Relaxed surfaces of Ca4Ta2O9 (P-3c1)

Miller indices refer to the conventional cell with roughly a = 5.6 Å, c = 14.7 Å. A slab's termination, or an adsorbate's site, needn't be the most stable one. Unless it was free, the lattice is the bulk crystal's, which may come from another functional.

A (10-12) slab (24 Ca, 54 O and 12 Ta atoms), relaxed in r2SCAN with the first 34 atoms held:
90
Lattice="5.6238 0 0 0 17.6958 0 0 0 28.0622" pbc="T T F"
Ca 0 6.355 11.768
Ca 2.812 15.203 11.768
Ca 2.812 4.103 12.228
Ca 0 12.951 12.228
O 1.796 7.788 12.42
O 1.015 16.636 12.42
O 1.702 2.016 12.569
O 1.11 10.864 12.569
O 0.734 4.588 12.97
O 2.078 13.436 12.97
Ta 0 2.617 13.193
Ta 2.812 11.465 13.193
Ca 2.812 0.212 13.552
Ca 0 9.06 13.552
O 4.937 1.048 14.037
O 4.157 3.889 14.031
O 4.937 6.73 14.025
O 3.498 9.895 14.037
O 4.279 12.737 14.031
O 3.498 15.578 14.025
Ca 2.812 7.565 14.51
Ca 0 16.413 14.51
Ta 0 5.16 14.87
Ta 2.812 14.008 14.87
O 0.734 3.189 15.092
O 2.078 12.037 15.092
O 1.702 5.762 15.494
O 1.11 14.61 15.494
O 1.015 8.837 15.642
O 1.796 17.685 15.642
Ca 2.812 3.674 15.834
Ca 0 12.522 15.834
Ca 0 1.422 16.294
Ca 2.812 10.27 16.294
O 1.86 5.238 7.628
O 0.952 14.086 7.628
Ca 0.059 6.435 8.121
Ca 2.753 15.283 8.121
O 4.573 4.565 8.644
O 3.863 13.413 8.644
O 3.691 7.168 8.97
O 4.745 16.016 8.97
Ta 2.878 5.275 9.15
Ta 5.557 14.123 9.15
Ca 0.122 2.939 9.604
Ca 2.69 11.787 9.604
O 1.33 6.589 9.93
O 1.482 15.437 9.93
O 0.674 0.628 9.952
O 2.207 3.594 9.994
O 2.138 9.476 9.952
O 0.605 12.442 9.994
Ca 2.741 1.351 10.628
Ca 0.071 10.199 10.628
Ta 2.813 7.857 10.743
Ta 5.622 16.705 10.743
O 3.49 5.876 11.133
O 4.946 14.724 11.133
O 4.503 8.463 11.447
O 3.933 17.311 11.447
O 4.61 2.653 11.568
O 3.826 11.501 11.568
O 4.61 5.124 16.494
O 3.826 13.972 16.494
O 3.933 8.162 16.616
O 4.503 17.01 16.616
O 3.49 1.902 16.929
O 4.946 10.75 16.929
Ta 5.622 8.768 17.319
Ta 2.813 17.616 17.319
Ca 2.741 6.426 17.434
Ca 0.071 15.274 17.434
O 1.33 1.188 18.132
O 2.207 4.184 18.068
O 0.674 7.149 18.11
O 1.482 10.036 18.132
O 0.605 13.032 18.068
O 2.138 15.997 18.11
Ca 0.122 4.839 18.459
Ca 2.69 13.686 18.459
Ta 2.878 2.502 18.912
Ta 5.557 11.35 18.912
O 3.691 0.609 19.093
O 4.745 9.457 19.093
O 4.573 3.212 19.418
O 3.863 12.06 19.418
Ca 0.059 1.342 19.941
Ca 2.753 10.19 19.941
O 1.86 2.539 20.434
O 0.952 11.387 20.434

A (10-12) slab (40 Ca, 90 O and 20 Ta atoms), relaxed in r2SCAN with the first 54 atoms held:
150
Lattice="5.6238 0 0 0 17.6958 0 0 0 36.1944" pbc="T T F"
Ca 2.812 7.565 14.51
Ca 0 16.413 14.51
Ta 0 5.16 14.87
Ta 2.812 14.008 14.87
O 0.734 3.189 15.092
O 2.078 12.037 15.092
O 1.702 5.762 15.494
O 1.11 14.61 15.494
O 1.015 8.837 15.642
O 1.796 17.685 15.642
Ca 2.812 3.674 15.834
Ca 0 12.522 15.834
Ca 0 1.422 16.294
Ca 2.812 10.27 16.294
O 4.608 5.107 16.486
O 3.827 13.955 16.486
O 3.922 8.183 16.635
O 4.514 17.031 16.635
O 3.545 1.907 17.036
O 4.89 10.755 17.036
Ta 0 8.784 17.259
Ta 2.812 17.632 17.259
Ca 2.812 6.379 17.618
Ca 0 15.227 17.618
O 1.345 1.208 18.097
O 2.125 4.049 18.091
O 0.686 7.215 18.103
O 1.467 10.056 18.097
O 0.686 12.897 18.091
O 2.125 16.062 18.103
Ca 0 4.884 18.577
Ca 2.812 13.732 18.577
Ta 2.812 2.479 18.936
Ta 0 11.327 18.936
O 3.545 0.508 19.158
O 4.89 9.356 19.158
O 4.514 3.081 19.56
O 3.922 11.929 19.56
O 3.827 6.156 19.708
O 4.608 15.004 19.708
Ca 0 0.993 19.9
Ca 2.812 9.841 19.9
Ca 0 7.589 20.36
Ca 2.812 16.437 20.36
O 1.796 2.426 20.552
O 1.015 11.274 20.552
O 1.11 5.502 20.701
O 1.702 14.35 20.701
O 2.078 8.074 21.103
O 0.734 16.922 21.103
Ta 2.812 6.103 21.325
Ta 0 14.951 21.325
Ca 0 3.698 21.684
Ca 2.812 12.546 21.684
O 1.833 5.195 7.656
O 0.979 14.043 7.656
Ca 0.034 6.416 8.104
Ca 2.778 15.264 8.104
O 4.547 4.565 8.675
O 3.889 13.413 8.675
O 3.683 7.161 8.97
O 4.753 16.009 8.97
Ta 2.849 5.267 9.18
Ta 5.586 14.115 9.18
Ca 0.107 2.945 9.624
Ca 2.705 11.793 9.624
O 0.665 0.663 9.913
O 1.31 6.616 9.904
O 2.147 9.511 9.913
O 1.502 15.464 9.904
O 2.188 3.602 10.045
O 0.624 12.45 10.045
Ca 2.715 1.354 10.685
Ta 2.801 7.89 10.706
Ca 0.097 10.202 10.685
Ta 0.011 16.738 10.706
O 3.443 5.895 11.159
O 4.992 14.743 11.159
O 4.479 8.474 11.447
O 3.956 17.322 11.447
O 4.597 2.641 11.596
O 3.839 11.489 11.596
Ca 5.593 6.393 11.728
Ca 2.842 15.241 11.728
Ca 2.798 4.117 12.277
O 1.749 7.879 12.349
Ca 0.014 12.965 12.277
O 1.063 16.727 12.349
O 1.707 2.006 12.634
O 1.105 10.854 12.634
O 0.692 4.591 12.953
O 2.12 13.439 12.953
Ta 5.603 2.602 13.221
Ta 2.832 11.45 13.221
Ca 2.815 0.166 13.598
Ca 5.621 9.014 13.598
O 4.937 6.74 14.039
O 3.499 15.588 14.039
O 4.928 1.029 14.068
O 4.148 3.864 14.058
O 3.508 9.877 14.068
O 4.288 12.712 14.058
O 4.928 1.387 22.127
O 4.288 7.4 22.137
O 3.508 10.235 22.127
O 4.148 16.248 22.137
O 3.499 4.523 22.155
O 4.937 13.371 22.155
Ca 2.815 2.25 22.596
Ca 5.621 11.098 22.596
Ta 2.832 8.662 22.973
Ta 5.603 17.51 22.973
O 2.12 6.672 23.241
O 0.692 15.52 23.241
O 1.707 0.41 23.56
O 1.105 9.258 23.56
O 1.063 3.384 23.845
O 1.749 12.232 23.845
Ca 0.014 7.146 23.917
Ca 2.798 15.994 23.917
Ca 2.842 4.87 24.467
Ca 5.593 13.718 24.467
O 3.839 8.622 24.599
O 4.597 17.47 24.599
O 3.956 2.789 24.748
O 4.479 11.637 24.748
O 4.992 5.368 25.035
O 3.443 14.216 25.035
Ca 2.715 1.062 25.51
Ta 0.011 3.374 25.488
Ca 0.097 9.91 25.51
Ta 2.801 12.222 25.488
O 0.624 7.661 26.149
O 2.188 16.509 26.149
O 0.665 1.752 26.281
O 1.502 4.647 26.291
O 2.147 10.6 26.281
O 1.31 13.495 26.291
Ca 2.705 8.318 26.571
Ca 0.107 17.166 26.571
Ta 5.586 5.996 27.014
Ta 2.849 14.844 27.014
O 4.753 4.103 27.224
O 3.683 12.951 27.224
O 3.889 6.699 27.519
O 4.547 15.546 27.519
Ca 2.778 4.848 28.091
Ca 0.034 13.696 28.091
O 0.979 6.068 28.538
O 1.833 14.916 28.538
